Relaxed structures: amorphous W58B27Ta15

A learned potential made each cell by melting and quenching, and DFT then relaxed it at 0 K.

A cell of the glass, with its volume free (27 B, 15 Ta and 58 W atoms), relaxed in r2SCAN:
100
Lattice="11.1345 0 0 0 11.1345 0 0 0 11.1345" pbc="T T T"
B 4.314 0.111 0.094
W 2.311 9.577 0.162
Ta 4.698 2.599 0.504
Ta 1.098 6.605 0.735
W 6.256 7.117 0.72
W 10.266 4.426 0.938
W 9.185 7.312 1.092
W 7.919 2.832 1.177
W 0.407 11.004 1.179
W 6.328 0.527 1.3
W 1.441 2.76 1.344
W 3.47 5.429 1.428
B 8.241 5.303 1.627
W 4.589 9.368 1.59
B 9.808 9.493 1.808
B 2.892 7.745 1.943
W 6.021 4.828 2.035
W 3.439 0.706 2.113
B 1.211 4.877 2.202
W 7.461 9.321 2.195
Ta 10.028 1.663 2.369
B 2.048 10.151 2.394
W 0.563 8.507 2.636
W 10.39 6.078 3.142
B 9.319 8.314 3.219
W 3.063 3.354 3.307
W 7.664 6.697 3.345
Ta 5.713 2.505 3.404
W 5.051 7.412 3.386
Ta 8.665 3.853 3.477
W 1.142 1.041 3.68
W 5.592 10.634 3.708
W 0.355 3.675 3.834
Ta 2.272 6.389 3.821
W 7.963 0.914 4.017
W 3.149 9.387 4.104
W 10.011 10.321 4.053
B 6.716 4.79 4.245
W 4.533 4.903 4.744
W 3.478 0.956 4.888
B 0.304 6.07 5.013
W 7.582 9.215 4.978
B 5.384 8.737 5.142
B 6.039 1.153 5.22
B 8.271 5.383 5.238
W 10.072 1.864 5.424
Ta 9.493 7.367 5.516
W 0.915 8.508 5.493
W 2.088 3.14 5.901
Ta 7.28 3.35 5.91
Ta 6.406 6.562 5.864
W 0.836 0.008 6.129
W 10.19 4.496 6.105
W 3.761 7.725 6.259
B 2.759 9.861 6.336
W 5.107 10.542 6.419
W 4.823 2.318 6.646
W 9.689 9.883 6.838
W 7.602 0.812 6.876
Ta 1.331 6.201 6.937
B 5.964 8.571 6.91
B 7.824 7.985 7.246
W 3.789 5.182 7.294
B 10.069 0.881 7.448
W 2.86 0.604 7.68
W 8.382 5.782 7.692
B 1.651 4.208 7.876
W 0.62 2.274 8.082
B 6.578 2.364 8.088
W 8.981 2.866 8.124
W 6.15 4.482 8.077
W 10.41 7.417 8.195
Ta 1.607 8.774 8.233
B 3.349 7.152 8.422
W 7.245 9.884 8.357
W 4.263 9.263 8.562
B 9.055 0.167 8.728
W 5.889 7.116 8.706
W 3.382 3.063 8.83
B 9.495 9.537 9.025
W 5.104 0.754 9.109
W 10.749 4.685 9.161
W 0.253 10.978 9.162
B 2.521 10.525 9.386
B 5.626 2.927 9.527
W 2.226 5.561 9.591
W 8.221 7.813 9.773
Ta 7.514 1.543 10.031
B 1.29 3.407 10.071
B 9.049 3.363 10.347
W 4.865 5.013 10.293
B 10.035 6.37 10.399
W 2.375 1.271 10.492
Ta 7.748 5.134 10.463
W 6.002 9.575 10.6
W 10.616 1.953 10.663
W 3.735 7.515 10.692
Ta 10.864 8.691 10.739
B 2.826 3.787 10.896
Ta 8.878 10.542 11.056

A cell of the glass, with its volume free (27 B, 15 Ta and 58 W atoms), relaxed in r2SCAN:
100
Lattice="11.1391 0 0 0 11.1391 0 0 0 11.1391" pbc="T T T"
W 3.035 11.123 0.082
W 0.15 1.022 0.171
W 7.736 7.409 0.366
W 8.126 4.747 0.484
Ta 5.497 3.411 0.669
W 0.905 5.29 0.67
W 7.523 10.114 0.716
B 5.079 10.478 1.134
W 5.359 6.411 1.188
B 4.427 1.387 1.318
W 10.127 9.447 1.354
W 10.369 3.368 1.458
Ta 2.363 2.496 1.553
W 3.616 8.549 1.798
W 9.908 6.502 1.921
W 1.245 7.604 1.927
W 9.323 0.896 2.029
W 3.226 5.406 2.105
W 6.456 0.886 2.229
W 1.217 10.681 2.31
B 8.439 8.22 2.366
B 0.238 1.642 2.601
W 7.639 3.257 2.657
B 5.616 4.613 2.697
Ta 6.069 8.884 2.713
B 9.349 4.63 2.937
W 7.351 6.067 2.917
Ta 3.797 11.134 3.123
W 4.723 2.653 3.336
W 0.592 5.055 3.345
B 2.287 9.217 3.596
W 8.306 10.095 3.616
Ta 10.706 8.329 3.904
B 8.177 1.204 4.027
W 4.869 6.367 4.071
B 8.113 7.851 4.057
W 1.675 2.113 4.224
W 10.01 2.75 4.257
Ta 10.584 0.051 4.381
W 2.206 7.068 4.357
Ta 3.099 4.38 4.683
W 6.114 0.075 4.837
W 9.223 5.56 4.905
B 6.857 8.991 4.968
Ta 7.021 2.871 5.235
Ta 4.278 8.788 5.198
W 2.384 10.731 5.551
W 4.023 1.84 5.846
W 6.873 6.801 5.761
W 0.527 4.523 5.993
W 8.996 8.564 5.972
W 8.696 0.591 6.306
W 0.18 7.167 6.348
B 2.012 8.664 6.45
W 0.686 1.531 6.509
B 7.707 4.797 6.47
B 4.559 10.782 6.629
Ta 5.31 4.666 6.741
W 9.411 3.259 6.888
Ta 2.816 6.504 6.905
W 6.581 9.647 7.032
W 0.121 10.005 6.958
W 6.105 1.309 7.428
W 2.603 3.612 7.386
W 9.346 5.925 7.666
B 9.005 9.859 7.758
Ta 5.227 7.24 7.896
B 0.262 3.197 7.962
B 10.028 8.163 8.011
W 3.45 0.782 8.287
W 3.482 9.287 8.253
B 8.259 1.986 8.433
W 7.423 4.071 8.601
B 3.884 5.288 8.618
W 1.091 8.14 8.598
B 5.316 10.655 8.647
W 10.259 1.009 8.689
Ta 7.8 7.992 8.787
W 4.705 3.079 8.937
Ta 1.021 5.265 8.893
Ta 7.687 11.017 9.183
W 1.644 2.159 9.444
B 6.78 2.151 9.386
B 1.137 10.86 9.38
W 10.033 3.727 9.748
B 8.229 5.877 9.697
W 10.168 9.663 9.72
W 5.879 5.657 9.893
W 5.566 8.995 10.227
W 10.146 6.927 10.27
W 3.268 6.97 10.277
W 5.564 0.786 10.529
B 1.153 7.03 10.536
W 3.084 4.282 10.561
B 3.726 2.087 10.73
B 3.473 9.044 10.665
B 9.283 0.062 11.008
W 8.257 2.053 11.005
B 0.832 3.32 10.996
W 1.361 9.177 10.998

A cell of the glass, with its volume free (27 B, 15 Ta and 58 W atoms), relaxed in r2SCAN:
100
Lattice="11.1512 0 0 0 11.1512 0 0 0 11.1512" pbc="T T T"
W 10.733 3.784 0.111
Ta 10.989 1.119 0.152
W 1.296 8.693 0.182
Ta 4.434 2.089 0.394
W 9.81 9.406 0.609
B 6.84 10.211 0.626
Ta 4.342 7.752 0.709
W 7.072 1.279 1.048
W 8.757 7.031 1.22
W 6.423 5.895 1.306
B 9.302 2.056 1.437
B 0.784 10.488 1.447
Ta 1.999 6.417 1.646
B 10.96 7.608 1.708
W 1.942 3.703 1.767
W 8.452 4.166 1.819
W 4.785 10.767 1.76
B 6.265 3.346 1.899
W 4.381 4.619 2.055
W 1.994 1.123 2.215
B 0.205 9.182 2.448
W 6.736 8.829 2.452
W 10.117 0.14 2.666
W 10.572 5.596 2.76
B 4.463 8.737 2.819
W 2.406 9.587 2.816
Ta 10.872 2.814 3.15
B 6.505 0.314 3.151
Ta 4.789 2.037 3.255
W 9.386 8.451 3.323
W 8.019 2.027 3.397
W 5.188 6.767 3.538
B 3.333 0.302 3.715
W 7.861 6.37 3.763
W 0.743 7.431 4.069
B 0.606 0.638 4.189
B 4.443 4.597 4.246
W 6.582 4.18 4.323
W 2.234 4.77 4.264
W 5.114 10.187 4.415
W 8.063 10.482 4.43
W 3.164 7.805 4.85
W 2.07 2.111 4.868
W 10.966 9.807 4.868
W 9.2 4.33 5.047
B 0.083 5.419 4.965
B 3.991 0.95 5.238
W 6.298 1.327 5.398
Ta 9.748 1.331 5.452
Ta 2.491 10.371 5.633
B 7.909 2.699 5.744
W 7.478 8.146 5.761
W 4.375 3.164 5.921
B 7.585 5.824 5.935
W 5.008 5.948 6.071
W 9.895 6.883 6.2
W 0.204 3.489 6.316
B 6.72 10.384 6.287
W 4.928 8.656 6.535
B 2.401 4.01 6.606
W 1.646 6.134 6.556
W 0.61 0.373 7.026
B 9.051 3.005 7.041
Ta 9.276 10.182 7.138
W 6.939 4.03 7.218
B 2.864 7.998 7.229
W 0.621 8.582 7.19
W 4.73 0.139 7.254
W 2.419 2.056 7.724
Ta 7.572 1.154 7.791
W 6.893 6.581 8.027
W 4.046 4.74 8.115
W 9.754 4.833 8.157
B 0.022 6.659 8.308
W 6.812 9.428 8.265
W 2.675 10.027 8.441
W 10.472 1.927 8.566
W 5.18 2.338 8.598
W 1.245 4.507 8.667
Ta 9.172 7.979 8.885
Ta 4.636 7.829 8.992
B 1.396 0.716 9.294
B 3.539 0.95 9.4
B 0.297 8.105 9.368
W 10.987 10.261 9.39
W 2.202 6.977 9.453
W 8.328 10.898 10.005
B 6.605 1.494 10.067
W 5.275 10.709 10.148
Ta 8.211 5.491 10.203
B 5.855 6.298 10.249
W 8.592 2.639 10.274
B 3.281 9.02 10.297
W 2.08 2.666 10.351
Ta 6.181 3.857 10.587
W 3.758 5.075 10.701
Ta 10.887 6.393 10.766
W 6.967 8.265 10.784
B 1.542 4.935 10.909
W 2.529 10.975 11.121

A cell of the glass, with its volume free (27 B, 15 Ta and 58 W atoms), relaxed in r2SCAN:
100
Lattice="11.1488 0 0 0 11.1488 0 0 0 11.1488" pbc="T T T"
W 2.723 2.095 0.238
W 5.367 2.536 0.295
W 6.022 9.529 0.301
B 9.183 7.078 0.438
W 1.574 10.972 0.407
W 0.112 5.945 0.473
B 5.28 7.349 0.512
B 10.518 10.55 0.63
Ta 8.144 2.64 0.66
W 3.375 8.991 0.725
W 3.032 6.38 0.809
W 0.552 8.528 0.84
B 8.98 0.342 0.882
B 3.657 4.178 0.914
B 6.375 0.543 0.979
B 10.18 3.896 1.097
Ta 5.847 5.173 1.241
W 10.777 1.595 1.482
W 4.083 0.163 1.79
Ta 1.385 3.852 1.752
W 7.498 7.837 1.862
W 8.636 5.416 2.061
B 9.951 7.3 2.085
B 5.89 1.489 2.377
B 2.203 9.906 2.412
W 3.906 2.66 2.681
Ta 9.557 9.886 2.664
W 5.052 7.57 2.825
W 8.094 1.142 2.932
W 6.369 10.264 2.902
W 1.55 0.819 3.041
W 2.161 7.562 2.991
B 11.143 8.124 3.024
W 3.589 5.143 3.22
W 9.722 3.321 3.268
B 6.816 6.093 3.346
Ta 6.516 3.571 3.353
W 0.024 5.573 3.355
B 7.738 8.817 3.796
Ta 3.703 9.801 4.197
B 3.32 1.284 4.33
W 10.13 0.88 4.484
W 9.535 7.694 4.511
Ta 0.787 9.678 4.507
W 5.574 1.051 4.643
Ta 1.45 3.05 4.622
B 3.705 7.261 4.616
B 8.081 2.753 4.752
W 8.359 5.178 4.837
B 0.662 7.292 4.763
W 5.355 5.797 5.135
B 2.215 8.041 5.2
B 5.102 8.11 5.245
W 2.217 5.636 5.374
Ta 7.662 10.373 5.406
W 4.048 3.241 5.516
B 9.957 10.213 5.561
W 7.254 7.623 5.835
B 7.751 1.542 5.929
Ta 9.867 2.924 6.181
W 10.923 5.488 6.26
B 2.409 9.637 6.263
W 3.191 0.737 6.457
Ta 6.606 3.547 6.47
Ta 0.579 0.19 6.907
W 3.513 7.492 6.944
Ta 4.98 9.802 6.891
Ta 0.846 7.955 7.104
W 9.443 8.796 7.126
W 9.089 0.386 7.447
W 1.502 3.42 7.394
W 6.18 0.991 7.506
W 3.974 4.871 7.595
Ta 8.564 5.398 7.65
B 1.943 5.831 7.653
W 5.897 6.65 7.881
B 10.441 3.849 8.102
B 7.929 7.491 8.062
B 10.824 2.059 8.202
W 2.66 9.825 8.527
W 7.044 9.412 8.64
W 4.237 2.54 8.665
W 8.618 2.69 8.769
W 0.13 5.626 8.907
W 1.749 1.282 9.107
B 9.14 10.037 9.051
W 6.549 3.985 9.434
W 9.752 7.592 9.48
W 0.235 9.678 9.539
W 2.011 7.259 9.61
W 4.54 8.224 9.595
W 4.485 0.17 9.922
W 10.099 0.739 10.014
W 2.29 4.343 10.028
W 7.391 0.47 10.055
W 4.608 5.48 10.089
W 11.068 3.234 10.264
W 7.144 6.927 10.254
W 8.919 4.944 10.491
W 8.756 9.368 11.125

A cell of the glass, with its volume free (27 B, 15 Ta and 58 W atoms), relaxed in r2SCAN:
100
Lattice="11.1525 0 0 0 11.1525 0 0 0 11.1525" pbc="T T T"
Ta 5.755 7.138 0.088
W 0.762 6.657 0.166
B 7.975 8.241 0.69
W 5.131 2.958 0.799
W 2.845 10.611 0.75
B 4.949 9.367 0.911
W 9.153 10.756 0.984
W 3.243 5.104 1.054
B 5.701 5.118 1.246
W 0.439 9.081 1.238
W 6.175 0.162 1.323
B 4.184 1.107 1.349
W 0.672 3.973 1.545
Ta 3.194 7.947 1.595
B 10.459 5.976 1.657
W 7.848 6.232 1.836
W 9.747 2.285 2.035
W 0.654 0.839 2.111
Ta 7.372 3.632 2.137
B 7.778 1.331 2.28
Ta 6.641 8.881 2.412
W 9.55 8.099 2.588
Ta 2.863 2.421 2.658
B 10.482 10.236 2.927
B 2.201 4.616 2.994
W 5.472 6.648 3.03
W 4.128 10.496 2.995
B 3.226 6.13 3.099
Ta 0.962 6.645 3.131
W 4.682 4.311 3.298
W 5.711 1.738 3.41
W 9.582 5.041 3.467
Ta 8.294 10.703 3.641
Ta 1.549 9.713 3.672
W 0.475 3.297 4.222
Ta 8.537 2.354 4.345
B 10.196 6.887 4.523
W 3.319 7.946 4.561
W 10.756 0.545 4.741
W 7.811 7.62 4.76
B 4.601 0.553 4.93
W 7.084 4.468 4.949
Ta 2.289 1.175 5.047
W 2.632 5.027 5.035
W 10.285 9.027 4.966
W 5.75 9.641 5.027
B 3.476 10.239 5.249
B 9.798 4.011 5.502
W 4.587 3.039 5.717
Ta 5.201 6.31 5.72
W 6.58 1.342 5.917
W 0.893 7.318 6.038
B 2.347 3.185 6.154
W 9.329 6.021 6.39
W 8.344 10.602 6.4
B 3.002 6.671 6.461
W 1.462 10.189 6.466
W 9.515 2.052 6.735
B 7.176 6.565 6.79
Ta 0.493 4.284 6.915
B 10.508 11.103 7.009
W 4.415 0.273 7.092
Ta 3.67 8.695 7.221
W 6.49 8.792 7.406
W 6.703 4.308 7.641
W 3.476 4.752 7.561
W 10.016 8.79 7.585
B 1.857 6.32 7.838
B 5.201 2.41 8.025
W 2.894 2.257 8.131
W 6.936 0.601 8.413
W 0.354 1.667 8.363
B 0.283 10.473 8.356
W 5.433 6.528 8.495
B 8.989 4.878 8.614
B 8.195 9.355 8.671
B 5.317 10.244 8.737
W 10.857 6.309 8.76
W 1.2 8.441 8.847
W 8.075 6.919 8.854
W 8.6 2.762 9.017
B 10.52 3.887 9.003
W 2.52 10.883 8.992
W 9.377 11.141 9.244
B 6.296 2.706 9.46
W 4.421 4.032 9.794
Ta 1.45 4.243 9.833
W 2.998 6.609 9.866
W 4.832 0.966 10.041
W 4.131 8.972 10.027
W 9.685 8.482 10.424
W 6.866 9.781 10.433
W 7.02 4.713 10.459
W 0.486 10.903 10.556
W 10.627 2.207 10.791
B 2.065 8.651 10.884
W 2.42 2.012 11.049
Ta 9.631 4.8 11.032
B 8.142 6.764 10.959
W 7.685 1.716 11.085

A cell of the glass, with its volume free (27 B, 15 Ta and 58 W atoms), relaxed in r2SCAN:
100
Lattice="11.1567 0 0 0 11.1567 0 0 0 11.1567" pbc="T T T"
Ta 2 2.913 0.168
W 10.021 3.287 0.363
Ta 8.437 8.71 0.501
B 0.77 9.654 0.472
B 3.155 0.923 0.553
B 7.151 10.694 0.553
W 3.494 7.007 1.101
W 4.571 2.967 1.17
Ta 0.784 5.22 1.217
W 1.086 0.698 1.302
W 6.984 4.115 1.331
B 4.883 5.202 1.382
W 9.057 5.907 1.406
W 11.027 7.74 1.427
B 4.308 9.179 1.545
B 3.09 4.747 1.713
W 6.45 6.837 1.941
B 8.344 10.698 1.909
B 0.429 2.806 2.01
W 6.531 1.207 2.234
W 2.097 9.07 2.22
W 9.231 1.806 2.29
W 10.493 10.265 2.348
Ta 3.929 0.131 2.524
W 6.348 9.761 2.523
B 8.784 3.861 2.59
W 2.417 3.049 3.219
B 10.632 6.425 3.186
Ta 8.861 8.242 3.381
B 4.676 2.286 3.475
W 1.987 6.235 3.452
W 4.49 7.992 3.462
W 10.742 4.209 3.559
W 4.7 4.987 3.555
Ta 8.178 5.534 3.902
W 6.829 3.115 4.009
W 1.694 11.129 4.039
W 8.517 0.083 4.234
W 11.041 1.688 4.17
W 0.348 8.46 4.17
B 6.221 6.773 4.279
B 3.533 1.33 4.477
B 10.621 10.508 4.558
B 4.829 9.845 4.692
Ta 5.812 0.748 5.026
W 2.768 8.986 5.134
W 6.955 9.213 5.121
W 10.7 6.24 5.434
W 1.98 4.415 5.475
B 3.727 10.963 5.546
W 8.752 2.538 5.61
W 4.322 3.105 5.683
W 6.286 5.084 5.964
W 7.906 7.077 6.09
W 4.884 7.357 6.052
Ta 9.713 9.05 6.236
B 0.806 8.323 6.308
Ta 2.15 1.482 6.376
W 2.351 6.736 6.518
Ta 10.628 0.451 6.651
W 11.099 3.243 6.77
W 7.874 0.17 7.094
W 5.209 9.655 7.087
W 6.7 2.894 7.328
B 0.624 5.316 7.307
B 7.496 9.055 7.353
Ta 9.017 5.099 7.502
W 4.256 5.243 7.736
W 4.73 0.93 7.792
Ta 2.468 9.542 7.867
B 9.068 7.385 8.008
W 0.118 7.391 8.128
W 2.586 3.296 8.338
B 6.413 4.869 8.416
W 9.067 2.395 8.608
B 1.979 5.939 8.559
B 9.848 0.321 8.742
W 6.915 7.194 8.71
B 6.652 1.258 8.958
W 9.205 9.376 8.963
W 3.953 7.602 9.14
B 4.374 10.021 9.21
B 8.229 0.478 9.317
W 0.33 1.793 9.278
W 6.69 10.044 9.289
W 2.73 0.899 9.501
Ta 0.137 4.617 9.465
W 0.514 10.257 9.509
W 5.141 3.108 9.609
W 7.972 4.542 10.001
W 9.624 6.735 10.131
W 2.944 5.129 10.382
W 1.428 7.587 10.367
W 5.484 5.713 10.49
Ta 5.149 0.415 10.897
W 7.473 1.914 10.955
B 7.443 6.677 10.987
W 2.993 9.776 10.969
Ta 9.618 0.198 11.063
W 5.715 8.54 11.124
